Relaxed structures from a DFT study of interstitial B at the Lomer edge dislocation in Si (Fd-3m)

They can include metastable forms and reference structures, such as a clean host or a free molecule. Learned potentials proposed many of the starting structures, and made any amorphous part.

The host after the guest has left (Si560), relaxed in r2SCAN:
560
Lattice="19.118 -19.3038 -1.9265 19.1181 19.3038 1.9234 0 0 15.3992" pbc="T T T"
Si 19.184 -17.247 0.003
Si 21.205 -15.865 0.001
Si 17.371 -15.841 0.004
Si 15.894 -11.674 0.006
Si 19.626 -11.734 0.003
Si 23.465 -11.729 0.002
Si 12.118 -11.564 0.01
Si 25.447 -10.366 0.004
Si 14.044 -10.296 0.003
Si 17.785 -10.307 0.004
Si 21.55 -10.338 0.003
Si 8.274 -6.476 0.002
Si 12.114 -6.478 0.001
Si 15.832 -6.303 -0.005
Si 19.55 -6.16 0.001
Si 23.396 -6.153 0.002
Si 27.348 -6.028 0.017
Si 31.278 -6.038 0.008
Si 10.195 -5.241 -0.001
Si 6.493 -5.025 0.001
Si 13.898 -5.026 -0.004
Si 17.583 -4.804 -0.011
Si 21.416 -4.757 0
Si 25.281 -4.726 0.023
Si 33.338 -4.74 0.006
Si 29.317 -4.576 0.018
Si 9.001 -1.246 -0.003
Si 11.383 -1.247 -0.006
Si 5.409 -0.766 0
Si 14.969 -0.764 -0.016
Si 1.537 -0.709 0.002
Si 18.836 -0.692 -0.037
Si 35.899 -0.666 0.004
Si 26.643 -0.547 0.027
Si 31.955 -0.546 0.013
Si 23.065 -1.873 1.816
Si 23.742 2.002 1.778
Si 20.174 2.17 1.81
Si 21.98 3.576 1.791
Si 18.846 -18.593 1.928
Si 17.572 -14.485 1.928
Si 21.389 -14.494 1.926
Si 19.526 -13.104 1.926
Si 23.391 -13.133 1.926
Si 15.817 -12.993 1.928
Si 10.187 -9.029 1.929
Si 14.052 -9.008 1.926
Si 17.798 -8.96 1.927
Si 21.558 -8.941 1.927
Si 25.452 -8.927 1.928
Si 29.315 -8.927 1.93
Si 8.262 -7.753 1.926
Si 12.12 -7.757 1.925
Si 15.898 -7.615 1.922
Si 23.477 -7.553 1.928
Si 19.647 -7.528 1.927
Si 27.382 -7.481 1.936
Si 10.198 -3.994 1.923
Si 6.587 -3.723 1.925
Si 13.81 -3.72 1.919
Si 17.399 -3.441 1.909
Si 21.249 -3.339 1.914
Si 25.149 -3.303 1.94
Si 33.466 -3.344 1.932
Si 29.322 -3.118 1.943
Si 8.509 -2.478 1.924
Si 11.886 -2.478 1.92
Si 4.988 -2.1 1.925
Si 15.405 -2.092 1.911
Si 19.202 -2.021 1.893
Si 35.57 -2.021 1.929
Si 31.57 -1.9 1.937
Si 7.931 1.894 1.924
Si 12.431 1.894 1.917
Si 3.929 2.022 1.926
Si 16.409 2.033 1.9
Si 34.496 2.1 1.933
Si 10.181 3.109 1.923
Si 6.035 3.343 1.926
Si 14.316 3.347 1.913
Si 18.194 3.506 1.867
Si 32.882 3.711 1.937
Si 8.253 7.484 1.928
Si 12.127 7.482 1.924
Si 16.027 7.579 1.915
Si 19.868 7.569 1.913
Si 23.606 7.609 1.925
Si 27.358 7.707 1.944
Si 10.192 8.925 1.932
Si 14.05 8.939 1.924
Si 17.948 8.962 1.92
Si 21.722 8.979 1.921
Si 25.451 8.996 1.927
Si 29.291 8.984 1.933
Si 23.683 12.992 1.924
Si 16.112 13.138 1.927
Si 19.978 13.108 1.924
Si 18.114 14.497 1.927
Si 21.93 14.486 1.925
Si 27.065 -1.911 1.956
Si 27.546 2.4 1.971
Si 30.949 2.462 1.953
Si 25.527 3.497 2.033
Si 29.228 3.948 1.954
Si 22.829 0.172 3.037
Si 20.614 0.891 3.722
Si 19.628 -11.733 3.849
Si 23.468 -11.729 3.85
Si 14.043 -10.297 3.849
Si 17.786 -10.307 3.847
Si 21.552 -10.337 3.849
Si 8.279 -6.476 3.849
Si 12.12 -6.476 3.847
Si 15.843 -6.297 3.844
Si 19.575 -6.135 3.844
Si 23.418 -6.141 3.85
Si 10.2 -5.24 3.847
Si 6.496 -5.026 3.849
Si 13.906 -5.023 3.844
Si 17.599 -4.797 3.834
Si 21.451 -4.727 3.828
Si 9.011 -1.243 3.848
Si 11.395 -1.245 3.846
Si 5.412 -0.766 3.85
Si 14.997 -0.757 3.837
Si 18.901 -0.656 3.8
Si 7.547 0.543 3.849
Si 12.85 0.547 3.841
Si 16.802 0.688 3.824
Si 10.188 4.571 3.848
Si 14.208 4.743 3.841
Si 18.087 4.825 3.83
Si 21.911 4.798 3.818
Si 12.149 6.036 3.848
Si 16.093 6.18 3.841
Si 19.966 6.192 3.836
Si 23.666 6.285 3.846
Si 21.725 10.316 3.846
Si 25.456 10.286 3.848
Si 17.954 10.351 3.845
Si 19.881 11.739 3.848
Si 23.615 11.676 3.848
Si 22.12 15.843 3.849
Si 19.195 -17.249 3.852
Si 21.213 -15.866 3.85
Si 17.385 -15.842 3.853
Si 15.894 -11.675 3.85
Si 12.118 -11.566 3.853
Si 25.449 -10.365 3.851
Si 27.364 -6.031 3.859
Si 31.287 -6.041 3.857
Si 25.311 -4.719 3.874
Si 33.345 -4.741 3.857
Si 29.333 -4.579 3.87
Si 1.54 -0.709 3.852
Si 35.901 -0.668 3.853
Si 31.956 -0.554 3.865
Si 3.603 0.667 3.852
Si 34.089 0.762 3.858
Si 28.062 1.171 3.897
Si 30.461 1.205 3.871
Si 6.164 4.741 3.851
Si 25.555 4.934 3.87
Si 33.005 5.018 3.856
Si 29.291 5.216 3.862
Si 8.227 6.036 3.852
Si 27.344 6.407 3.856
Si 31.214 6.457 3.854
Si 14.058 10.371 3.85
Si 16.038 11.736 3.851
Si 12.135 11.819 3.858
Si 18.294 15.868 3.852
Si 20.31 17.25 3.851
Si 26.695 -0.709 3.983
Si 24.412 -0.082 4.656
Si 17.462 -3.422 5.746
Si 21.41 -3.237 5.676
Si 19.281 -1.992 5.726
Si 20.292 2.079 5.747
Si 18.852 -18.593 5.778
Si 17.577 -14.484 5.777
Si 21.392 -14.494 5.774
Si 19.529 -13.103 5.774
Si 23.394 -13.133 5.774
Si 15.821 -12.993 5.774
Si 10.189 -9.029 5.77
Si 14.053 -9.009 5.772
Si 17.799 -8.961 5.766
Si 21.559 -8.941 5.77
Si 25.454 -8.929 5.776
Si 29.319 -8.931 5.778
Si 8.264 -7.754 5.772
Si 12.121 -7.758 5.769
Si 15.898 -7.617 5.765
Si 23.479 -7.555 5.771
Si 19.648 -7.529 5.756
Si 27.387 -7.487 5.784
Si 10.213 -3.993 5.771
Si 6.595 -3.724 5.774
Si 13.833 -3.719 5.768
Si 33.486 -3.347 5.784
Si 29.395 -3.159 5.828
Si 8.519 -2.481 5.772
Si 11.904 -2.477 5.77
Si 4.996 -2.101 5.775
Si 15.439 -2.094 5.759
Si 35.582 -2.022 5.78
Si 31.598 -1.906 5.797
Si 7.938 1.894 5.774
Si 12.45 1.894 5.767
Si 3.936 2.022 5.776
Si 16.45 2.027 5.757
Si 34.517 2.097 5.78
Si 27.622 2.442 5.803
Si 30.988 2.457 5.781
Si 10.192 3.109 5.771
Si 6.042 3.343 5.775
Si 14.342 3.344 5.764
Si 22.138 3.423 5.754
Si 18.278 3.456 5.756
Si 25.662 3.613 5.783
Si 32.91 3.711 5.777
Si 29.299 3.971 5.788
Si 8.256 7.484 5.776
Si 12.129 7.483 5.773
Si 16.03 7.577 5.768
Si 19.874 7.562 5.76
Si 23.609 7.608 5.767
Si 27.358 7.707 5.772
Si 10.195 8.925 5.779
Si 14.054 8.938 5.774
Si 17.952 8.958 5.767
Si 21.723 8.976 5.768
Si 25.452 8.996 5.771
Si 29.292 8.983 5.772
Si 23.686 12.991 5.772
Si 16.117 13.137 5.776
Si 19.981 13.108 5.772
Si 18.118 14.497 5.776
Si 21.934 14.486 5.773
Si 25.312 -3.437 5.887
Si 27.201 -1.996 5.885
Si 23.428 -1.92 5.889
Si 24.086 1.952 5.887
Si 21.475 -4.701 7.619
Si 19.199 -17.248 7.703
Si 21.215 -15.865 7.7
Si 17.39 -15.839 7.703
Si 15.895 -11.675 7.697
Si 19.629 -11.733 7.697
Si 23.468 -11.73 7.698
Si 12.123 -11.563 7.704
Si 25.45 -10.368 7.7
Si 14.047 -10.295 7.698
Si 17.787 -10.308 7.688
Si 21.552 -10.338 7.694
Si 8.283 -6.478 7.697
Si 12.119 -6.486 7.699
Si 15.85 -6.295 7.684
Si 23.417 -6.159 7.701
Si 19.594 -6.122 7.652
Si 27.404 -6.083 7.741
Si 31.302 -6.056 7.72
Si 10.204 -5.242 7.695
Si 6.499 -5.028 7.698
Si 13.906 -5.03 7.691
Si 17.608 -4.793 7.67
Si 33.351 -4.743 7.709
Si 29.356 -4.609 7.742
Si 9.01 -1.246 7.697
Si 11.393 -1.248 7.695
Si 5.414 -0.767 7.7
Si 14.989 -0.766 7.684
Si 1.544 -0.71 7.702
Si 18.867 -0.698 7.674
Si 35.909 -0.667 7.705
Si 31.972 -0.547 7.719
Si 7.549 0.542 7.698
Si 12.849 0.543 7.69
Si 3.607 0.667 7.702
Si 16.794 0.673 7.679
Si 20.684 0.708 7.667
Si 34.101 0.766 7.709
Si 28.132 1.23 7.736
Si 30.511 1.24 7.72
Si 10.192 4.571 7.697
Si 6.168 4.741 7.7
Si 14.217 4.741 7.69
Si 18.104 4.818 7.682
Si 21.935 4.805 7.669
Si 25.584 4.965 7.696
Si 33.011 5.018 7.701
Si 29.306 5.223 7.709
Si 8.23 6.035 7.7
Si 12.155 6.034 7.696
Si 16.104 6.174 7.69
Si 19.979 6.19 7.68
Si 23.684 6.296 7.693
Si 27.367 6.429 7.696
Si 31.225 6.464 7.703
Si 17.957 10.35 7.691
Si 21.727 10.316 7.692
Si 25.459 10.286 7.694
Si 14.061 10.37 7.7
Si 16.041 11.736 7.699
Si 19.883 11.74 7.696
Si 23.617 11.676 7.695
Si 12.138 11.817 7.709
Si 22.127 15.842 7.698
Si 18.304 15.867 7.702
Si 20.318 17.25 7.7
Si 25.359 -4.816 7.776
Si 22.771 -0.668 7.788
Si 26.698 -0.574 7.757
Si 24.559 0.776 7.86
Si 18.85 -18.592 9.628
Si 17.578 -14.482 9.628
Si 21.392 -14.493 9.625
Si 19.53 -13.101 9.624
Si 23.393 -13.132 9.624
Si 15.828 -12.985 9.628
Si 10.18 -9.046 9.637
Si 14.052 -9.011 9.624
Si 17.8 -8.958 9.602
Si 21.552 -8.95 9.621
Si 25.452 -8.937 9.627
Si 29.329 -8.949 9.64
Si 8.267 -7.753 9.623
Si 12.114 -7.768 9.626
Si 15.898 -7.615 9.611
Si 23.47 -7.569 9.623
Si 19.651 -7.525 9.585
Si 10.197 -3.997 9.621
Si 6.588 -3.725 9.623
Si 13.808 -3.728 9.616
Si 17.398 -3.455 9.605
Si 21.226 -3.434 9.607
Si 33.473 -3.344 9.634
Si 8.51 -2.481 9.62
Si 11.887 -2.482 9.62
Si 4.991 -2.101 9.625
Si 15.405 -2.102 9.61
Si 19.208 -2.048 9.597
Si 35.575 -2.021 9.63
Si 31.578 -1.899 9.642
Si 7.939 1.894 9.623
Si 12.45 1.893 9.615
Si 3.938 2.022 9.626
Si 16.451 2.024 9.605
Si 20.314 2.059 9.587
Si 34.523 2.101 9.632
Si 31.006 2.478 9.643
Si 10.193 3.109 9.621
Si 6.043 3.343 9.625
Si 14.343 3.343 9.614
Si 18.291 3.441 9.599
Si 22.115 3.472 9.611
Si 32.926 3.725 9.634
Si 29.312 3.987 9.642
Si 8.257 7.483 9.626
Si 12.131 7.481 9.622
Si 16.033 7.577 9.613
Si 19.879 7.566 9.602
Si 23.615 7.617 9.616
Si 27.37 7.723 9.619
Si 10.197 8.922 9.629
Si 14.055 8.937 9.623
Si 17.954 8.96 9.613
Si 21.727 8.982 9.616
Si 25.458 9.003 9.62
Si 29.302 8.994 9.62
Si 23.689 12.989 9.621
Si 16.121 13.139 9.624
Si 19.986 13.107 9.622
Si 18.123 14.497 9.626
Si 21.937 14.485 9.623
Si 27.401 -7.517 9.653
Si 25.189 -3.362 9.656
Si 29.334 -3.126 9.653
Si 23.071 -2.041 9.657
Si 27.084 -1.915 9.673
Si 24.106 2.125 9.711
Si 27.622 2.474 9.651
Si 25.708 3.73 9.664
Si 19.624 -11.734 11.55
Si 17.791 -10.296 11.54
Si 21.547 -10.34 11.549
Si 12.109 -6.485 11.548
Si 15.827 -6.309 11.541
Si 19.527 -6.199 11.533
Si 23.398 -6.171 11.549
Si 10.194 -5.243 11.547
Si 6.493 -5.027 11.548
Si 13.893 -5.032 11.542
Si 17.579 -4.813 11.532
Si 21.389 -4.821 11.524
Si 9.004 -1.247 11.546
Si 11.386 -1.248 11.544
Si 5.411 -0.767 11.55
Si 14.975 -0.767 11.534
Si 18.848 -0.706 11.521
Si 22.722 -0.661 11.524
Si 7.546 0.543 11.548
Si 12.84 0.543 11.54
Si 16.781 0.67 11.529
Si 20.653 0.717 11.512
Si 10.19 4.571 11.546
Si 6.166 4.742 11.55
Si 14.213 4.743 11.538
Si 18.102 4.819 11.519
Si 21.914 4.838 11.521
Si 12.151 6.035 11.546
Si 16.101 6.175 11.534
Si 19.963 6.212 11.53
Si 23.68 6.316 11.547
Si 21.731 10.316 11.544
Si 25.464 10.287 11.546
Si 17.953 10.36 11.533
Si 16.038 11.741 11.546
Si 19.886 11.74 11.546
Si 23.621 11.676 11.546
Si 22.122 15.842 11.549
Si 19.194 -17.247 11.553
Si 21.211 -15.864 11.55
Si 17.385 -15.839 11.553
Si 15.898 -11.668 11.551
Si 23.464 -11.73 11.55
Si 12.117 -11.569 11.566
Si 25.445 -10.368 11.553
Si 14.042 -10.296 11.553
Si 8.274 -6.48 11.55
Si 27.363 -6.05 11.565
Si 31.282 -6.041 11.561
Si 25.302 -4.76 11.57
Si 33.342 -4.742 11.558
Si 29.322 -4.582 11.574
Si 1.541 -0.709 11.552
Si 35.905 -0.666 11.554
Si 26.672 -0.551 11.583
Si 31.964 -0.544 11.565
Si 3.604 0.668 11.551
Si 24.533 0.758 11.572
Si 34.097 0.768 11.557
Si 28.122 1.242 11.575
Si 30.504 1.244 11.567
Si 25.613 5.039 11.578
Si 33.018 5.027 11.559
Si 29.309 5.234 11.566
Si 8.229 6.035 11.55
Si 27.394 6.479 11.566
Si 31.23 6.469 11.558
Si 14.062 10.369 11.55
Si 12.141 11.809 11.566
Si 18.298 15.867 11.552
Si 20.314 17.25 11.551
Si 21.207 -3.442 13.437
Si 19.195 -2.047 13.446
Si 23.053 -2.05 13.387
Si 20.284 2.077 13.422
Si 24.091 2.116 13.437
Si 18.267 3.456 13.443
Si 22.095 3.479 13.434
Si 19.851 7.603 13.437
Si 18.845 -18.593 13.477
Si 17.568 -14.483 13.479
Si 21.386 -14.493 13.476
Si 19.522 -13.102 13.476
Si 23.388 -13.132 13.476
Si 15.816 -12.987 13.479
Si 10.186 -9.028 13.488
Si 14.049 -9.01 13.477
Si 17.79 -8.971 13.477
Si 21.551 -8.949 13.476
Si 25.447 -8.931 13.48
Si 29.313 -8.929 13.483
Si 8.261 -7.753 13.478
Si 12.119 -7.757 13.478
Si 15.894 -7.619 13.47
Si 23.468 -7.564 13.479
Si 19.635 -7.544 13.476
Si 27.377 -7.485 13.493
Si 10.193 -3.996 13.472
Si 6.583 -3.725 13.474
Si 13.802 -3.728 13.466
Si 17.388 -3.456 13.456
Si 25.166 -3.352 13.479
Si 33.464 -3.343 13.482
Si 29.316 -3.115 13.495
Si 8.505 -2.48 13.471
Si 11.881 -2.481 13.469
Si 4.987 -2.101 13.474
Si 15.396 -2.101 13.46
Si 35.57 -2.02 13.479
Si 27.054 -1.901 13.506
Si 31.568 -1.897 13.488
Si 7.935 1.894 13.473
Si 12.441 1.894 13.465
Si 3.934 2.022 13.476
Si 16.437 2.028 13.451
Si 34.516 2.101 13.482
Si 27.609 2.473 13.497
Si 30.994 2.476 13.495
Si 10.187 3.11 13.471
Si 6.039 3.343 13.475
Si 14.332 3.346 13.461
Si 25.691 3.724 13.497
Si 32.917 3.723 13.486
Si 29.3 3.986 13.493
Si 8.253 7.482 13.478
Si 12.128 7.478 13.476
Si 16.022 7.587 13.454
Si 23.621 7.622 13.475
Si 27.354 7.701 13.523
Si 10.196 8.916 13.488
Si 14.048 8.94 13.47
Si 17.935 8.983 13.455
Si 21.726 8.984 13.472
Si 25.46 9.008 13.475
Si 29.289 8.979 13.499
Si 23.684 12.989 13.473
Si 16.115 13.137 13.476
Si 19.98 13.107 13.473
Si 18.116 14.497 13.476
Si 21.932 14.484 13.473
Si 22.694 -0.675 15.236
Si 20.629 0.744 15.34
Si 24.489 0.762 15.305
Si 18.06 4.855 15.346
Si 21.854 4.907 15.301
Si 7.543 0.543 15.398
Si 12.834 0.546 15.39
Si 3.601 0.668 15.401
Si 16.768 0.678 15.376
Si 34.089 0.765 15.406
Si 28.103 1.232 15.418
Si 30.486 1.235 15.416
Si 10.184 4.571 15.397
Si 6.161 4.741 15.401
Si 14.201 4.744 15.387
Si 33.002 5.021 15.413
Si 29.279 5.21 15.432
Si 8.223 6.035 15.402
Si 12.144 6.033 15.398
Si 16.073 6.195 15.374
Si 19.915 6.254 15.352
Si 23.676 6.3 15.396
Si 27.322 6.389 15.448
Si 31.205 6.454 15.416
Si 21.724 10.319 15.397
Si 25.456 10.286 15.403
Si 14.056 10.371 15.4
Si 17.952 10.353 15.394
Si 16.036 11.737 15.401
Si 19.88 11.741 15.398
Si 23.615 11.678 15.399
Si 12.132 11.818 15.41
Si 22.119 15.842 15.399
Si 18.293 15.868 15.402
Si 20.31 17.25 15.4
Si 25.534 4.9 15.5
